Relaxed structures from a DFT study of these cases:
- the etch step (*Si)2SiH2 + H(g) → (*Si)SiH3 + *Si• (H• breaking the Si-Si back bond; once the site has reacted with 1 H2) on Si0.5Ge0.5(100)-(2×1), with one H on each dimer atom
- the etch step H(g) → H (on the site's neighbour Si), with none of the surface's bonds parted (the first reaction of H• near the Si-Si back bond of (*Si)2SiH2; once the site has reacted with 1 H2) on Si0.5Ge0.5(100)-(2×1), with one H on each dimer atom

They can include metastable forms, forms that only their symmetry keeps from distorting, and reference structures, such as a clean host or a free molecule. Many lattices were held, and may come from another functional. Learned potentials proposed many of the starting structures, and made any amorphous part.

A slab (28 Ge, 26 H and 28 Si atoms), relaxed in r2SCAN+rVV10 with the first 32 atoms held:
82
Lattice="11.0667 0 0 0 11.0667 0 0 0 22.5" pbc="T T F"
H 3.598 0.842 6.015
H 9.121 0.841 6.005
H 4.704 1.916 6.021
H 10.257 1.954 6.036
H 0.807 3.582 6.037
H 6.372 3.599 6.016
H 1.93 4.685 6.029
H 7.483 4.721 6.046
H 9.133 6.326 6.044
H 3.584 6.371 6
H 4.724 7.489 6.036
H 10.237 7.505 6.044
H 0.831 9.102 6.049
H 6.342 9.119 6.042
H 1.928 10.234 6.016
H 7.467 10.225 6.018
Ge 2.767 0 6.959
Ge 8.3 0 6.959
Si 0 2.767 6.959
Ge 5.533 2.767 6.959
Ge 2.767 5.533 6.959
Si 8.3 5.533 6.959
Si 0 8.3 6.959
Si 5.533 8.3 6.959
Si 1.383 1.383 8.343
Ge 6.917 1.383 8.343
Si 4.15 4.15 8.343
Ge 9.683 4.15 8.343
Si 1.383 6.917 8.343
Si 6.917 6.917 8.343
Ge 4.15 9.683 8.343
Ge 9.683 9.683 8.343
Si 2.73 2.788 9.676
Si 0.048 5.53 9.706
Ge 5.532 5.536 9.724
Ge 2.755 8.278 9.746
Si 8.276 8.293 9.689
Si 5.531 11.054 9.72
Ge 11.059 0.051 9.766
Ge 8.332 2.742 9.79
Ge 4.088 1.358 11.041
Ge 9.693 6.927 11.039
Si 1.368 4.124 11.095
Si 6.935 4.167 11.065
Si 1.395 9.706 11.06
Ge 6.908 9.665 11.127
Si 9.711 1.404 11.239
Ge 4.164 6.92 11.231
Ge 5.527 2.781 12.374
Si 8.28 5.549 12.366
Ge 0.027 8.373 12.442
Si 2.723 11.01 12.435
Si 0.046 2.792 12.553
Ge 2.715 5.464 12.588
Si 5.572 8.318 12.617
Ge 8.304 11.052 12.61
Si 1.42 1.325 13.835
Si 6.991 6.843 13.848
Ge 6.82 1.437 13.937
Ge 9.636 4.242 13.854
Ge 1.314 6.946 13.944
Si 9.734 9.646 13.931
Si 4.127 9.742 13.853
Ge 4.217 4.083 13.956
Si 4.99 0.454 15.126
Si 6.065 5.082 15.115
Ge 8.795 7.787 15.139
Si 10.991 0.111 15.188
Ge 3.248 2.182 15.157
Ge 7.776 3.325 15.159
Si 10.526 6.05 15.154
Ge 2.906 8.237 15.253
H 10.034 1.095 15.776
H 3.931 7.235 15.832
H 0.642 10.534 16.321
H 5.345 0.053 16.518
H 5.738 5.483 16.514
H 2.246 8.939 16.452
H 2.831 2.525 16.605
H 8.182 2.987 16.612
H 10.855 5.647 16.552
H 8.36 8.143 16.578

A slab (28 Ge, 27 H and 28 Si atoms, net moment 1 μB), relaxed in r2SCAN+rVV10 with the first 32 atoms held:
83
Lattice="11.0667 0 0 0 11.0667 0 0 0 22.5" pbc="T T F"
H 3.598 0.842 6.015
H 9.121 0.841 6.005
H 4.704 1.916 6.021
H 10.257 1.954 6.036
H 0.807 3.582 6.037
H 6.372 3.599 6.016
H 1.93 4.685 6.029
H 7.483 4.721 6.046
H 9.133 6.326 6.044
H 3.584 6.371 6
H 4.724 7.489 6.036
H 10.237 7.505 6.044
H 0.831 9.102 6.049
H 6.342 9.119 6.042
H 1.928 10.234 6.016
H 7.467 10.225 6.018
Ge 2.767 0 6.959
Ge 8.3 0 6.959
Si 0 2.767 6.959
Ge 5.533 2.767 6.959
Ge 2.767 5.533 6.959
Si 8.3 5.533 6.959
Si 0 8.3 6.959
Si 5.533 8.3 6.959
Si 1.383 1.383 8.343
Ge 6.917 1.383 8.343
Si 4.15 4.15 8.343
Ge 9.683 4.15 8.343
Si 1.383 6.917 8.343
Si 6.917 6.917 8.343
Ge 4.15 9.683 8.343
Ge 9.683 9.683 8.343
Si 2.725 2.793 9.677
Si 0.043 5.544 9.716
Ge 5.531 5.533 9.723
Ge 2.752 8.274 9.747
Si 8.279 8.291 9.693
Si 5.542 11.05 9.708
Ge 11.061 0.048 9.767
Ge 8.335 2.734 9.789
Ge 4.113 1.367 11.012
Si 1.351 4.121 11.1
Si 6.939 4.164 11.057
Ge 9.703 6.958 11.07
Si 1.402 9.71 11.063
Ge 6.903 9.657 11.125
Si 9.706 1.389 11.245
Ge 4.153 6.908 11.229
Ge 5.526 2.784 12.37
Si 8.286 5.539 12.358
Si 2.759 11.014 12.401
Ge 0.043 8.419 12.5
Si 0.038 2.773 12.563
Ge 2.699 5.456 12.594
Si 5.565 8.303 12.609
Ge 8.293 11.038 12.616
Si 1.489 1.339 13.765
Si 6.965 6.806 13.825
Si 4.129 9.735 13.84
Ge 6.811 1.433 13.931
Ge 9.628 4.224 13.856
Ge 4.197 4.064 13.954
Ge 1.313 6.943 13.962
Si 9.684 9.651 13.996
Si 4.993 0.438 15.125
Si 6.042 5.067 15.109
Si 10.511 6.035 15.148
Ge 8.752 7.736 15.114
Ge 3.243 2.149 15.169
Ge 7.758 3.319 15.159
Ge 2.852 8.301 15.261
H 10.277 1.414 15.516
Si 10.191 11.029 15.832
H 3.839 7.363 15.993
H 2.098 9.098 16.342
H 5.364 0.024 16.51
H 5.72 5.491 16.502
H 10.833 5.635 16.549
H 2.829 2.515 16.611
H 8.155 2.981 16.614
H 8.317 8.082 16.557
H 0.308 10.62 16.628
H 8.977 10.854 16.684

A slab (28 Ge, 27 H and 28 Si atoms, net moment 1 μB), relaxed in r2SCAN+rVV10 with the first 32 atoms held:
83
Lattice="11.0667 0 0 0 11.0667 0 0 0 25" pbc="T T F"
H 3.598 0.842 6.015
H 9.121 0.841 6.005
H 4.704 1.916 6.021
H 10.257 1.954 6.036
H 0.807 3.582 6.037
H 6.372 3.599 6.016
H 1.93 4.685 6.029
H 7.483 4.721 6.046
H 9.133 6.326 6.044
H 3.584 6.371 6
H 4.724 7.489 6.036
H 10.237 7.505 6.044
H 0.831 9.102 6.049
H 6.342 9.119 6.042
H 1.928 10.234 6.016
H 7.467 10.225 6.018
Ge 2.767 0 6.959
Ge 8.3 0 6.959
Si 0 2.767 6.959
Ge 5.533 2.767 6.959
Ge 2.767 5.533 6.959
Si 8.3 5.533 6.959
Si 0 8.3 6.959
Si 5.533 8.3 6.959
Si 1.383 1.383 8.343
Ge 6.917 1.383 8.343
Si 4.15 4.15 8.343
Ge 9.683 4.15 8.343
Si 1.383 6.917 8.343
Si 6.917 6.917 8.343
Ge 4.15 9.683 8.343
Ge 9.683 9.683 8.343
Si 2.731 2.788 9.675
Si 0.049 5.527 9.703
Ge 5.525 5.537 9.72
Si 8.275 8.295 9.685
Si 5.524 11.055 9.727
Ge 0.003 0.042 9.76
Ge 8.33 2.745 9.785
Ge 2.754 8.287 9.763
Ge 9.698 6.933 11.029
Ge 4.077 1.364 11.061
Si 1.366 4.116 11.092
Si 6.932 4.173 11.055
Si 1.409 9.738 11.098
Ge 6.903 9.66 11.128
Si 9.714 1.39 11.212
Ge 4.155 6.906 11.239
Si 8.262 5.572 12.347
Ge 5.55 2.77 12.368
Ge 0.047 8.36 12.438
Si 0.012 2.796 12.521
Si 2.711 11.063 12.498
Ge 2.714 5.434 12.603
Si 5.56 8.311 12.611
Ge 8.334 11.032 12.59
Ge 9.619 4.257 13.806
Si 6.978 6.844 13.847
Ge 6.869 1.425 13.912
Si 9.747 9.62 13.918
Si 4.122 9.741 13.855
Ge 4.238 4.049 13.961
Ge 1.323 6.933 13.952
Si 1.247 1.606 14.196
Si 5.097 0.386 15.123
Ge 7.795 3.323 15.142
Si 6.076 5.069 15.112
Si 10.519 6.036 15.134
Ge 8.79 7.777 15.129
Ge 3.41 2.121 15.231
H 0.821 2.733 15.17
Si 10.914 0.047 15.285
Ge 2.926 8.218 15.259
H 3.963 7.21 15.807
H 9.865 0.853 15.976
H 0.619 10.41 16.345
H 5.75 5.462 16.513
H 10.836 5.609 16.528
H 2.282 8.899 16.479
H 5.476 11.037 16.505
H 8.221 2.986 16.589
H 8.371 8.142 16.571
H 3.087 2.51 16.695

A slab (28 Ge, 27 H and 28 Si atoms, net moment 1 μB), relaxed in r2SCAN+rVV10 with the first 32 atoms held:
83
Lattice="11.0667 0 0 0 11.0667 0 0 0 25" pbc="T T F"
H 3.598 0.842 6.015
H 9.121 0.841 6.005
H 4.704 1.916 6.021
H 10.257 1.954 6.036
H 0.807 3.582 6.037
H 6.372 3.599 6.016
H 1.93 4.685 6.029
H 7.483 4.721 6.046
H 9.133 6.326 6.044
H 3.584 6.371 6
H 4.724 7.489 6.036
H 10.237 7.505 6.044
H 0.831 9.102 6.049
H 6.342 9.119 6.042
H 1.928 10.234 6.016
H 7.467 10.225 6.018
Ge 2.767 0 6.959
Ge 8.3 0 6.959
Si 0 2.767 6.959
Ge 5.533 2.767 6.959
Ge 2.767 5.533 6.959
Si 8.3 5.533 6.959
Si 0 8.3 6.959
Si 5.533 8.3 6.959
Si 1.383 1.383 8.343
Ge 6.917 1.383 8.343
Si 4.15 4.15 8.343
Ge 9.683 4.15 8.343
Si 1.383 6.917 8.343
Si 6.917 6.917 8.343
Ge 4.15 9.683 8.343
Ge 9.683 9.683 8.343
Si 2.725 2.793 9.676
Si 0.042 5.544 9.716
Ge 5.529 5.535 9.724
Ge 2.751 8.274 9.747
Si 8.28 8.291 9.692
Si 5.544 11.048 9.708
Ge 11.061 0.047 9.768
Ge 8.335 2.734 9.79
Ge 4.113 1.365 11.009
Si 1.352 4.12 11.099
Si 6.938 4.165 11.057
Ge 9.704 6.958 11.072
Si 1.403 9.711 11.063
Ge 6.904 9.656 11.126
Si 9.706 1.389 11.244
Ge 4.152 6.909 11.231
Ge 5.526 2.781 12.367
Si 8.286 5.538 12.359
Si 2.76 11.015 12.4
Ge 0.046 8.419 12.499
Si 0.037 2.773 12.562
Ge 2.699 5.455 12.594
Si 5.565 8.302 12.61
Ge 8.293 11.039 12.615
Si 1.49 1.339 13.764
Si 6.963 6.804 13.826
Si 4.129 9.735 13.84
Ge 6.812 1.433 13.929
Ge 9.628 4.224 13.857
Ge 4.198 4.06 13.953
Ge 1.313 6.941 13.963
Si 9.684 9.65 13.993
Si 4.996 0.437 15.124
Si 6.042 5.063 15.111
Si 10.51 6.036 15.148
Ge 8.75 7.737 15.113
Ge 3.245 2.147 15.168
Ge 7.761 3.317 15.163
Ge 2.85 8.302 15.262
H 10.296 1.406 15.526
Si 10.186 11.021 15.835
H 3.837 7.366 15.995
H 2.095 9.101 16.341
H 5.366 0.024 16.509
H 5.718 5.488 16.503
H 10.832 5.638 16.549
H 2.83 2.514 16.609
H 8.158 2.976 16.618
H 8.318 8.085 16.556
H 0.288 10.593 16.642
H 8.959 10.861 16.672

A slab (28 Ge, 27 H and 28 Si atoms, net moment 1 μB), relaxed in r2SCAN+rVV10 with the first 32 atoms held:
83
Lattice="11.0667 0 0 0 11.0667 0 0 0 25" pbc="T T F"
H 3.598 0.842 6.015
H 9.121 0.841 6.005
H 4.704 1.916 6.021
H 10.257 1.954 6.036
H 0.807 3.582 6.037
H 6.372 3.599 6.016
H 1.93 4.685 6.029
H 7.483 4.721 6.046
H 9.133 6.326 6.044
H 3.584 6.371 6
H 4.724 7.489 6.036
H 10.237 7.505 6.044
H 0.831 9.102 6.049
H 6.342 9.119 6.042
H 1.928 10.234 6.016
H 7.467 10.225 6.018
Ge 2.767 0 6.959
Ge 8.3 0 6.959
Si 0 2.767 6.959
Ge 5.533 2.767 6.959
Ge 2.767 5.533 6.959
Si 8.3 5.533 6.959
Si 0 8.3 6.959
Si 5.533 8.3 6.959
Si 1.383 1.383 8.343
Ge 6.917 1.383 8.343
Si 4.15 4.15 8.343
Ge 9.683 4.15 8.343
Si 1.383 6.917 8.343
Si 6.917 6.917 8.343
Ge 4.15 9.683 8.343
Ge 9.683 9.683 8.343
Si 2.728 2.788 9.683
Si 0.056 5.51 9.7
Ge 5.532 5.541 9.723
Ge 2.756 8.287 9.747
Si 8.274 8.295 9.689
Si 5.516 11.058 9.725
Ge 0 0.049 9.769
Ge 8.345 2.739 9.787
Si 6.949 4.171 11.048
Ge 9.695 6.906 11.009
Ge 4.068 1.355 11.062
Si 1.366 4.111 11.114
Si 1.401 9.711 11.073
Ge 6.9 9.671 11.126
Si 9.727 1.408 11.244
Ge 4.165 6.932 11.227
Ge 5.553 2.78 12.347
Si 8.289 5.55 12.36
Ge 0.025 8.35 12.409
Si 2.702 11.01 12.491
Si 0.051 2.776 12.598
Ge 2.719 5.479 12.58
Si 5.574 8.324 12.625
Ge 8.314 11.065 12.603
Si 7.005 6.851 13.84
Si 9.7 9.589 13.849
Si 1.44 1.346 13.934
Ge 6.838 1.451 13.928
Ge 4.27 4.127 13.898
Ge 9.638 4.248 13.861
Ge 1.315 6.954 13.935
Si 4.137 9.751 13.876
Si 5.012 0.482 15.124
Ge 3.332 2.268 15.119
Si 6.079 5.104 15.102
Ge 8.806 7.788 15.132
Ge 7.777 3.339 15.164
Si 10.534 6.055 15.152
Ge 2.803 8.343 15.267
Si 0.402 0.713 15.967
H 3.728 7.43 16.102
H 10.714 10.51 16.12
H 10.535 1.84 16.249
H 1.98 9.185 16.266
H 5.369 0.095 16.52
H 5.713 5.501 16.492
H 10.872 5.647 16.546
H 2.957 2.67 16.563
H 8.168 3 16.62
H 8.364 8.163 16.563
H 1.461 0.723 17.01

A slab (28 Ge, 27 H and 28 Si atoms, net moment 1 μB), relaxed in r2SCAN+rVV10 with the first 32 atoms held:
83
Lattice="11.0667 0 0 0 11.0667 0 0 0 25" pbc="T T F"
H 3.598 0.842 6.015
H 9.121 0.841 6.005
H 4.704 1.916 6.021
H 10.257 1.954 6.036
H 0.807 3.582 6.037
H 6.372 3.599 6.016
H 1.93 4.685 6.029
H 7.483 4.721 6.046
H 9.133 6.326 6.044
H 3.584 6.371 6
H 4.724 7.489 6.036
H 10.237 7.505 6.044
H 0.831 9.102 6.049
H 6.342 9.119 6.042
H 1.928 10.234 6.016
H 7.467 10.225 6.018
Ge 2.767 0 6.959
Ge 8.3 0 6.959
Si 0 2.767 6.959
Ge 5.533 2.767 6.959
Ge 2.767 5.533 6.959
Si 8.3 5.533 6.959
Si 0 8.3 6.959
Si 5.533 8.3 6.959
Si 1.383 1.383 8.343
Ge 6.917 1.383 8.343
Si 4.15 4.15 8.343
Ge 9.683 4.15 8.343
Si 1.383 6.917 8.343
Si 6.917 6.917 8.343
Ge 4.15 9.683 8.343
Ge 9.683 9.683 8.343
Si 2.725 2.793 9.674
Si 0.041 5.544 9.715
Ge 5.531 5.533 9.724
Ge 2.753 8.272 9.746
Si 8.28 8.291 9.693
Si 5.545 11.045 9.71
Ge 11.06 0.048 9.766
Ge 8.33 2.738 9.788
Ge 4.112 1.366 11.009
Si 1.357 4.126 11.095
Si 6.939 4.167 11.06
Ge 9.702 6.955 11.071
Si 1.401 9.707 11.057
Ge 6.908 9.656 11.132
Si 9.703 1.392 11.239
Ge 4.157 6.911 11.23
Ge 5.527 2.782 12.369
Si 8.285 5.541 12.364
Si 2.759 11.007 12.395
Ge 0.048 8.412 12.492
Si 0.034 2.782 12.551
Ge 2.703 5.46 12.593
Si 5.567 8.303 12.615
Ge 8.299 11.042 12.62
Si 1.494 1.352 13.737
Si 6.967 6.808 13.836
Si 4.129 9.734 13.844
Ge 6.813 1.434 13.932
Ge 9.629 4.227 13.86
Ge 4.203 4.068 13.952
Ge 1.315 6.942 13.965
Si 9.701 9.652 13.987
Si 4.989 0.442 15.123
Si 6.045 5.064 15.118
Ge 8.758 7.749 15.117
Ge 3.24 2.153 15.154
Ge 7.765 3.316 15.168
Si 10.512 6.039 15.152
Ge 2.855 8.298 15.267
H 10.219 1.431 15.438
Si 10.33 11.052 15.775
H 3.844 7.362 15.997
H 2.105 9.095 16.35
H 0.58 10.779 16.398
H 5.345 0.038 16.514
H 5.715 5.484 16.511
H 2.803 2.515 16.591
H 8.168 2.97 16.619
H 10.834 5.64 16.553
H 8.325 8.104 16.557
H 9.278 10.788 16.803

A slab (28 Ge, 27 H and 28 Si atoms, net moment 1 μB), relaxed in r2SCAN+rVV10 with the first 32 atoms held:
83
Lattice="11.0667 0 0 0 11.0667 0 0 0 25" pbc="T T F"
H 3.598 0.842 6.015
H 9.121 0.841 6.005
H 4.704 1.916 6.021
H 10.257 1.954 6.036
H 0.807 3.582 6.037
H 6.372 3.599 6.016
H 1.93 4.685 6.029
H 7.483 4.721 6.046
H 9.133 6.326 6.044
H 3.584 6.371 6
H 4.724 7.489 6.036
H 10.237 7.505 6.044
H 0.831 9.102 6.049
H 6.342 9.119 6.042
H 1.928 10.234 6.016
H 7.467 10.225 6.018
Ge 2.767 0 6.959
Ge 8.3 0 6.959
Si 0 2.767 6.959
Ge 5.533 2.767 6.959
Ge 2.767 5.533 6.959
Si 8.3 5.533 6.959
Si 0 8.3 6.959
Si 5.533 8.3 6.959
Si 1.383 1.383 8.343
Ge 6.917 1.383 8.343
Si 4.15 4.15 8.343
Ge 9.683 4.15 8.343
Si 1.383 6.917 8.343
Si 6.917 6.917 8.343
Ge 4.15 9.683 8.343
Ge 9.683 9.683 8.343
Si 2.724 2.793 9.674
Si 0.04 5.544 9.715
Ge 5.531 5.533 9.724
Ge 2.753 8.272 9.746
Si 8.28 8.291 9.693
Si 5.545 11.046 9.71
Ge 11.059 0.048 9.765
Ge 8.33 2.738 9.789
Ge 4.112 1.366 11.008
Si 1.356 4.126 11.096
Si 6.938 4.167 11.061
Ge 9.702 6.955 11.071
Si 1.401 9.707 11.057
Ge 6.908 9.656 11.131
Si 9.703 1.392 11.239
Ge 4.157 6.911 11.23
Ge 5.526 2.782 12.369
Si 8.285 5.541 12.363
Si 2.759 11.007 12.395
Ge 0.048 8.413 12.492
Si 0.034 2.781 12.551
Ge 2.702 5.46 12.594
Si 5.566 8.303 12.614
Ge 8.299 11.042 12.619
Si 1.494 1.351 13.739
Si 6.966 6.808 13.835
Si 4.128 9.734 13.844
Ge 6.812 1.433 13.932
Ge 9.628 4.227 13.86
Ge 4.202 4.067 13.953
Ge 1.314 6.942 13.965
Si 9.7 9.652 13.987
Si 4.989 0.441 15.123
Si 6.044 5.065 15.117
Ge 8.757 7.749 15.118
Ge 3.239 2.153 15.156
Ge 7.763 3.316 15.167
Si 10.511 6.039 15.152
Ge 2.851 8.3 15.267
H 10.217 1.434 15.435
Si 10.32 11.056 15.775
H 3.838 7.367 16.003
H 2.098 9.101 16.344
H 0.566 10.778 16.409
H 5.345 0.038 16.514
H 5.715 5.484 16.511
H 2.803 2.515 16.592
H 8.167 2.971 16.619
H 10.833 5.64 16.553
H 8.324 8.104 16.557
H 9.259 10.796 16.794
